Relaxed structures from a DFT study of Ga on Si's site at the 90° Shockley partial in Si (Fd-3m)

They can include metastable forms and reference structures, such as a clean host or a free molecule. Learned potentials proposed many of the starting structures, and made any amorphous part.

The defect in the dipole's cell (GaSi575, charge -1), relaxed in r2SCAN:
576
Lattice="18.8602 -18.9094 0.0129 21.0645 18.9094 -0.0214 0 0 15.3992" pbc="T T T"
Si 19.64 -16.15 0.019
Si 21.828 -15.347 0.019
Si 15.071 -12.997 0.015
Si 21.739 -12.99 0.014
Si 17.292 -12.202 0.017
Si 23.924 -12.159 0.012
Si 10.549 -9.865 0.017
Si 17.264 -9.837 0.013
Si 23.902 -9.817 0.007
Si 19.489 -9.051 0.011
Si 19.522 -6.691 0.011
Si 8.259 -5.884 0.01
Si 15.071 -5.897 0.005
Si 21.75 -5.901 0.007
Si 28.344 -5.925 0.015
Si 28.372 -3.576 0.033
Si 15.169 -3.531 0.003
Si 21.846 -3.541 0.015
Si 3.68 -2.757 0.02
Si 17.443 -2.757 0.004
Si 24.077 -2.754 0.001
Si 17.741 -0.407 0.012
Si 1.081 0.397 0.03
Si 20.261 2.747 0.005
Si 34.014 2.704 0.015
Si 7.34 2.79 0.001
Si 13.745 2.893 0.016
Si 29.33 3.435 0.049
Si 22.512 3.543 0.005
Si 36.223 3.547 0.006
Si 15.954 3.605 0.006
Si 29.361 5.831 0.023
Si 16.015 5.941 0.009
Si 22.617 5.902 0.004
Si 31.609 6.643 0
Si 18.226 6.711 0.003
Si 24.861 6.679 0.006
Si 24.891 9.046 0.003
Si 11.646 9.051 -0.004
Si 18.246 9.058 0.005
Si 13.848 9.827 0.026
Si 20.454 9.85 -0.001
Si 27.127 9.829 0.014
Si 20.42 12.206 -0.003
Si 27.102 12.204 0.001
Si 16.018 12.942 -0.009
Si 22.629 12.996 -0.005
Si 22.536 15.355 -0.007
Si 18.113 16.134 -0.004
Si 3.347 -0.398 0.081
Si 7.63 0.428 0.071
Si 13.822 12.162 0.054
Si 30.593 -2.856 0.152
Si 13.35 0.61 0.262
Si 31.133 -0.612 0.659
Si 11.136 0.615 1.254
Si 33.337 -0.606 1.661
Si 11.719 -3.425 1.805
Si 10.579 2.866 1.76
Si 16.324 -16.146 1.943
Si 18.524 -15.345 1.945
Si 18.424 -12.988 1.939
Si 25.026 -12.958 1.922
Si 13.896 -12.256 1.939
Si 20.631 -12.197 1.937
Si 13.893 -9.864 1.93
Si 20.6 -9.84 1.933
Si 27.188 -9.817 1.906
Si 16.133 -9.063 1.94
Si 29.407 -9.094 1.926
Si 9.431 -9.041 1.943
Si 22.808 -9.04 1.934
Si 29.398 -6.772 1.928
Si 16.168 -6.687 1.941
Si 22.838 -6.689 1.931
Si 9.435 -6.637 1.931
Si 18.414 -5.907 1.937
Si 25.054 -5.906 1.923
Si 11.687 -5.824 1.869
Si 25.142 -3.553 1.925
Si 4.835 -3.534 1.949
Si 18.513 -3.543 1.943
Si 33.748 -2.897 1.929
Si 20.762 -2.752 1.933
Si 14.056 -2.703 1.907
Si 21.047 -0.4 1.913
Si 27.609 -0.427 1.879
Si 23.32 0.389 1.86
Si 37.709 0.402 1.916
Si 23.621 2.74 1.918
Si 4.076 2.762 1.934
Si 16.968 2.755 1.936
Si 32.73 3.383 1.931
Si 19.194 3.546 1.932
Si 25.913 3.497 1.917
Si 6.227 3.609 1.905
Si 12.714 3.725 1.923
Si 32.72 5.799 1.921
Si 19.297 5.901 1.928
Si 25.986 5.872 1.923
Si 12.737 6.031 1.934
Si 14.951 6.739 1.936
Si 21.521 6.698 1.927
Si 8.344 6.77 1.862
Si 28.266 9.03 1.939
Si 14.953 9.067 1.946
Si 21.554 9.059 1.926
Si 17.152 9.848 1.93
Si 23.779 9.849 1.925
Si 17.116 12.191 1.928
Si 23.754 12.213 1.923
Si 19.308 12.989 1.924
Si 25.978 13.009 1.927
Si 19.217 15.34 1.919
Si 21.401 16.144 1.919
Si 21.081 18.502 1.928
Si 31.591 -6.009 2.02
Si 27.362 -2.787 1.963
Si 7.058 -2.705 1.956
Si 14.531 -0.375 2.008
Si 4.479 0.415 2.001
Si 16.748 0.4 1.96
Si 30.381 2.644 2.032
Si 28.249 6.631 1.961
Si 31.572 -3.683 2.087
Si 6.792 -0.339 2.107
Si 29.807 0.337 2.323
Si 11.235 -0.343 3.462
Si 34.249 0.333 3.679
Si 9.469 3.684 3.695
Si 26.092 -9.066 3.839
Si 12.775 -9.033 3.847
Si 26.095 -6.738 3.85
Si 12.792 -6.633 3.825
Si 24.076 -2.76 3.846
Si 10.659 -2.649 3.754
Si 24.295 -0.404 3.822
Si 36.563 -0.417 3.785
Si 1.103 0.405 3.847
Si 26.513 0.371 3.772
Si 33.984 2.701 3.829
Si 13.688 2.777 3.827
Si 22.523 3.542 3.843
Si 36.208 3.53 3.837
Si 22.627 5.906 3.847
Si 9.451 6.009 3.764
Si 24.873 6.691 3.843
Si 24.908 9.065 3.845
Si 20.413 12.195 3.849
Si 27.146 12.254 3.847
Si 22.62 12.986 3.847
Si 22.523 15.343 3.842
Si 18.108 16.145 3.839
Si 19.648 -16.145 3.87
Si 21.833 -15.341 3.871
Si 15.064 -13.013 3.859
Si 21.736 -12.99 3.863
Si 17.288 -12.214 3.862
Si 23.928 -12.192 3.857
Si 10.547 -9.872 3.864
Si 17.264 -9.849 3.859
Si 23.893 -9.848 3.855
Si 19.489 -9.06 3.858
Si 19.523 -6.7 3.856
Si 28.311 -6.038 3.854
Si 15.054 -5.871 3.864
Si 21.747 -5.904 3.855
Si 8.322 -5.803 3.864
Si 28.328 -3.73 3.863
Si 34.815 -3.61 3.881
Si 15.123 -3.494 3.87
Si 21.848 -3.548 3.851
Si 8.311 -3.388 3.855
Si 3.658 -2.765 3.865
Si 17.414 -2.743 3.866
Si 3.336 -0.405 3.871
Si 17.723 -0.394 3.921
Si 13.433 0.421 3.901
Si 19.995 0.396 3.871
Si 20.272 2.748 3.854
Si 26.982 2.7 3.876
Si 7.296 2.893 3.857
Si 15.903 3.553 3.857
Si 29.354 5.82 3.916
Si 15.994 5.905 3.859
Si 31.607 6.633 3.855
Si 18.209 6.688 3.853
Si 11.644 6.773 3.852
Si 18.237 9.038 3.851
Si 11.637 9.094 3.859
Si 13.856 9.819 3.878
Si 20.445 9.839 3.852
Si 27.149 9.862 3.855
Si 13.837 12.142 3.911
Si 16.017 12.957 3.863
Si 30.465 -2.872 4.027
Si 29.321 3.421 3.98
Si 7.704 0.603 4.124
Si 29.904 -0.62 4.531
Si 9.908 0.607 5.123
Si 27.689 -0.614 5.52
Si 10.446 2.85 5.627
Si 11.709 -3.435 5.74
Si 33.411 -0.432 5.715
Si 37.695 0.394 5.705
Si 8.358 6.75 5.714
Si 21.102 18.51 5.743
Si 16.298 -16.156 5.787
Si 18.506 -15.357 5.793
Si 18.413 -12.998 5.79
Si 25.024 -12.942 5.796
Si 13.939 -12.208 5.784
Si 20.622 -12.207 5.789
Si 20.589 -9.851 5.786
Si 13.915 -9.832 5.771
Si 27.195 -9.826 5.761
Si 22.797 -9.058 5.78
Si 29.401 -9.062 5.795
Si 9.429 -9.048 5.79
Si 16.15 -9.049 5.782
Si 16.181 -6.682 5.778
Si 22.82 -6.711 5.782
Si 29.393 -6.739 5.808
Si 9.434 -6.647 5.786
Si 31.599 -5.999 5.846
Si 18.426 -5.906 5.781
Si 25.031 -5.941 5.777
Si 11.681 -5.833 5.764
Si 4.819 -3.551 5.782
Si 25.089 -3.605 5.778
Si 18.527 -3.547 5.776
Si 27.302 -2.9 5.763
Si 20.775 -2.752 5.775
Si 33.702 -2.796 5.785
Si 7.028 -2.708 5.771
Si 14.017 -2.697 5.819
Si 21.064 -0.402 5.788
Si 4.319 0.409 5.823
Si 16.59 0.406 5.846
Si 23.303 0.403 5.77
Si 16.956 2.749 5.785
Si 4.08 2.773 5.783
Si 23.599 2.754 5.778
Si 19.191 3.539 5.777
Si 25.871 3.537 5.776
Si 32.856 3.504 5.787
Si 6.236 3.631 5.801
Si 12.661 3.579 5.752
Si 12.705 5.923 5.759
Si 19.295 5.898 5.777
Si 25.969 5.901 5.776
Si 32.783 5.878 5.775
Si 14.916 6.696 5.784
Si 21.523 6.689 5.774
Si 28.227 6.666 5.81
Si 14.936 9.036 5.8
Si 21.554 9.05 5.774
Si 28.257 9.051 5.787
Si 17.144 9.816 5.776
Si 23.779 9.836 5.773
Si 17.119 12.158 5.773
Si 23.75 12.2 5.769
Si 19.304 12.988 5.771
Si 25.971 12.994 5.771
Si 19.22 15.346 5.764
Si 21.406 16.147 5.766
Si 31.575 -3.676 5.904
Si 6.527 -0.374 5.883
Si 14.267 -0.336 5.947
Si 30.632 2.675 5.889
Si 31.225 0.366 6.18
Si 9.814 -0.374 7.309
Si 26.773 0.347 7.53
Si 10.408 -2.682 7.597
Si 24.453 -0.411 7.636
Si 34.512 0.367 7.605
Si 9.465 3.675 7.587
Si 9.443 5.997 7.641
Si 19.64 -16.149 7.719
Si 21.828 -15.347 7.719
Si 15.071 -12.998 7.715
Si 21.739 -12.99 7.714
Si 17.292 -12.203 7.716
Si 23.924 -12.159 7.712
Si 10.549 -9.866 7.717
Si 17.263 -9.837 7.712
Si 23.902 -9.817 7.709
Si 12.785 -9.053 7.698
Si 19.488 -9.052 7.711
Si 26.109 -9.034 7.687
Si 12.815 -6.668 7.675
Si 19.522 -6.691 7.711
Si 26.131 -6.693 7.704
Si 8.259 -5.884 7.71
Si 15.071 -5.897 7.705
Si 21.75 -5.901 7.709
Si 28.343 -5.923 7.731
Si 28.37 -3.574 7.728
Si 34.817 -3.633 7.68
Si 8.185 -3.51 7.699
Si 15.169 -3.531 7.705
Si 21.845 -3.541 7.7
Si 3.68 -2.757 7.72
Si 17.443 -2.757 7.705
Si 24.076 -2.755 7.696
Si 17.741 -0.407 7.713
Si 36.723 -0.411 7.663
Si 1.081 0.397 7.73
Si 19.98 0.397 7.694
Si 20.261 2.747 7.705
Si 27.02 2.703 7.658
Si 34.014 2.703 7.715
Si 7.34 2.79 7.701
Si 13.745 2.892 7.716
Si 29.331 3.432 7.746
Si 22.511 3.543 7.705
Si 36.222 3.547 7.705
Si 15.954 3.605 7.707
Si 29.361 5.829 7.721
Si 16.015 5.941 7.709
Si 22.617 5.902 7.704
Si 31.608 6.642 7.699
Si 11.65 6.732 7.678
Si 18.226 6.711 7.703
Si 24.861 6.679 7.707
Si 24.891 9.046 7.704
Si 11.647 9.051 7.685
Si 18.246 9.058 7.705
Si 13.847 9.828 7.725
Si 20.454 9.85 7.699
Si 27.127 9.828 7.715
Si 20.42 12.206 7.697
Si 27.102 12.204 7.702
Si 16.018 12.941 7.688
Si 22.629 12.996 7.696
Si 22.536 15.354 7.693
Si 18.11 16.134 7.686
Si 3.347 -0.398 7.781
Si 7.63 0.428 7.771
Si 13.821 12.163 7.764
Si 30.592 -2.859 7.866
Si 13.35 0.611 7.963
Si 31.129 -0.614 8.367
Si 11.136 0.616 8.954
Si 33.336 -0.613 9.363
Si 11.72 -3.425 9.506
Si 10.579 2.867 9.46
Si 16.322 -16.147 9.642
Si 18.523 -15.346 9.644
Si 18.423 -12.989 9.638
Si 25.025 -12.96 9.622
Si 13.896 -12.256 9.638
Si 20.63 -12.197 9.637
Si 13.894 -9.863 9.63
Si 20.601 -9.84 9.632
Si 27.189 -9.819 9.608
Si 16.134 -9.063 9.639
Si 29.412 -9.104 9.615
Si 9.431 -9.042 9.643
Si 22.808 -9.039 9.635
Si 29.396 -6.792 9.638
Si 16.169 -6.686 9.641
Si 22.845 -6.687 9.632
Si 9.435 -6.637 9.63
Si 18.417 -5.907 9.638
Si 25.06 -5.899 9.631
Si 11.687 -5.824 9.569
Si 4.833 -3.534 9.649
Si 18.522 -3.543 9.64
Si 25.148 -3.542 9.612
Si 33.754 -2.903 9.619
Si 20.774 -2.753 9.63
Si 27.352 -2.767 9.639
Si 14.058 -2.702 9.608
Si 21.051 -0.401 9.612
Si 27.599 -0.423 9.564
Si 23.323 0.388 9.563
Si 37.706 0.401 9.616
Si 23.623 2.738 9.617
Si 4.075 2.76 9.634
Si 16.968 2.755 9.636
Si 32.727 3.382 9.631
Si 19.195 3.546 9.633
Si 25.917 3.489 9.615
Si 6.226 3.607 9.605
Si 12.713 3.729 9.621
Si 32.72 5.798 9.621
Si 19.297 5.901 9.629
Si 25.988 5.866 9.621
Si 12.735 6.036 9.63
Si 14.949 6.74 9.634
Si 21.521 6.698 9.628
Si 8.342 6.769 9.561
Si 28.266 9.028 9.638
Si 14.951 9.068 9.646
Si 21.554 9.058 9.627
Si 17.15 9.849 9.629
Si 23.779 9.847 9.626
Si 17.113 12.193 9.628
Si 23.754 12.212 9.624
Si 19.306 12.989 9.623
Si 25.978 13.009 9.627
Si 19.21 15.339 9.615
Si 21.395 16.143 9.616
Si 21.078 18.501 9.626
Si 31.583 -6.002 9.724
Si 7.057 -2.706 9.657
Si 14.531 -0.374 9.709
Si 4.478 0.414 9.701
Si 16.749 0.4 9.661
Si 30.379 2.639 9.73
Si 28.25 6.628 9.66
Si 31.58 -3.674 9.803
Si 6.792 -0.339 9.807
Si 29.798 0.334 10.026
Si 11.235 -0.342 11.162
Si 34.247 0.331 11.379
Si 9.469 3.684 11.395
Si 26.078 -9.076 11.539
Si 12.776 -9.032 11.547
Si 26.102 -6.756 11.549
Si 12.794 -6.632 11.525
Ga 28.326 -3.749 11.55
Si 24.089 -2.762 11.546
Si 10.659 -2.649 11.453
Si 24.302 -0.407 11.523
Si 36.561 -0.419 11.485
Si 1.1 0.403 11.546
Si 26.522 0.363 11.475
Si 33.982 2.699 11.529
Si 13.686 2.781 11.527
Si 22.527 3.539 11.544
Si 36.206 3.529 11.536
Si 22.629 5.903 11.547
Si 9.45 6.009 11.464
Si 24.876 6.683 11.543
Si 24.909 9.059 11.545
Si 20.411 12.195 11.548
Si 27.146 12.252 11.547
Si 22.618 12.985 11.546
Si 22.518 15.342 11.541
Si 18.105 16.144 11.539
Si 19.644 -16.149 11.569
Si 21.829 -15.346 11.57
Si 15.064 -13.013 11.558
Si 21.731 -12.997 11.562
Si 17.288 -12.214 11.561
Si 23.921 -12.201 11.557
Si 10.548 -9.873 11.563
Si 23.886 -9.861 11.555
Si 17.265 -9.849 11.559
Si 19.49 -9.06 11.558
Si 19.527 -6.699 11.556
Si 28.31 -6.072 11.552
Si 15.056 -5.871 11.564
Si 21.752 -5.903 11.555
Si 8.322 -5.804 11.564
Si 34.813 -3.609 11.581
Si 15.129 -3.494 11.569
Si 21.86 -3.547 11.551
Si 8.31 -3.389 11.554
Si 3.654 -2.767 11.564
Si 17.423 -2.744 11.566
Si 3.333 -0.406 11.57
Si 17.726 -0.394 11.621
Si 13.432 0.424 11.6
Si 19.999 0.395 11.571
Si 20.275 2.747 11.554
Si 26.984 2.692 11.577
Si 7.295 2.893 11.556
Si 15.903 3.554 11.557
Si 29.355 5.818 11.616
Si 15.992 5.906 11.559
Si 31.607 6.632 11.555
Si 18.208 6.689 11.552
Si 11.643 6.774 11.552
Si 18.235 9.039 11.55
Si 11.636 9.093 11.559
Si 13.853 9.82 11.578
Si 20.443 9.839 11.552
Si 27.149 9.86 11.555
Si 13.834 12.144 11.611
Si 16.014 12.957 11.563
Si 30.486 -2.859 11.73
Si 29.322 3.419 11.68
Si 7.704 0.603 11.823
Si 29.916 -0.627 12.233
Si 9.907 0.607 12.823
Si 27.695 -0.624 13.229
Si 10.446 2.851 13.327
Si 11.71 -3.435 13.438
Si 33.409 -0.434 13.416
Si 37.693 0.393 13.405
Si 8.357 6.749 13.414
Si 21.1 18.509 13.443
Si 16.297 -16.157 13.487
Si 18.505 -15.358 13.492
Si 18.413 -12.999 13.49
Si 25.023 -12.945 13.495
Si 13.94 -12.206 13.484
Si 20.621 -12.208 13.488
Si 20.59 -9.851 13.486
Si 13.917 -9.831 13.47
Si 27.196 -9.827 13.457
Si 22.797 -9.058 13.478
Si 29.406 -9.072 13.504
Si 9.429 -9.048 13.489
Si 16.152 -9.048 13.481
Si 29.392 -6.757 13.495
Si 16.184 -6.681 13.478
Si 22.827 -6.71 13.481
Si 9.434 -6.647 13.485
Si 31.592 -5.994 13.543
Si 18.429 -5.905 13.48
Si 25.036 -5.935 13.468
Si 11.681 -5.832 13.463
Si 4.818 -3.552 13.48
Si 25.097 -3.595 13.489
Si 18.536 -3.546 13.478
Si 27.297 -2.894 13.483
Si 20.786 -2.753 13.478
Si 33.713 -2.797 13.496
Si 7.027 -2.709 13.47
Si 14.019 -2.696 13.517
Si 21.069 -0.403 13.489
Si 4.317 0.407 13.522
Si 16.591 0.406 13.544
Si 23.309 0.4 13.47
Si 16.956 2.749 13.483
Si 4.079 2.772 13.483
Si 23.602 2.751 13.48
Si 19.191 3.539 13.475
Si 25.876 3.527 13.481
Si 32.857 3.508 13.487
Si 6.235 3.63 13.5
Si 12.659 3.582 13.454
Si 12.703 5.927 13.462
Si 19.295 5.898 13.476
Si 25.972 5.893 13.479
Si 32.785 5.881 13.475
Si 14.915 6.697 13.484
Si 21.523 6.688 13.473
Si 28.228 6.664 13.509
Si 14.934 9.037 13.499
Si 21.554 9.049 13.473
Si 28.257 9.049 13.487
Si 17.142 9.818 13.477
Si 23.779 9.835 13.472
Si 17.117 12.16 13.473
Si 23.749 12.2 13.468
Si 19.303 12.988 13.472
Si 25.971 12.993 13.47
Si 19.215 15.345 13.467
Si 21.402 16.146 13.467
Si 31.589 -3.668 13.592
Si 6.526 -0.374 13.583
Si 14.268 -0.335 13.646
Si 30.634 2.682 13.592
Si 31.226 0.377 13.876
Si 9.814 -0.374 15.009
Si 26.782 0.338 15.231
Si 10.408 -2.682 15.295
Si 24.459 -0.412 15.338
Si 34.515 0.369 15.301
Si 9.465 3.675 15.287
Si 9.442 5.998 15.341
Si 12.785 -9.053 15.397
Si 26.109 -9.034 15.383
Si 12.815 -6.667 15.374
Si 26.131 -6.693 15.395
Si 34.819 -3.632 15.39
Si 8.185 -3.51 15.398
Si 36.725 -0.412 15.365
Si 19.98 0.397 15.393
Si 27.022 2.697 15.372
Si 11.65 6.732 15.387
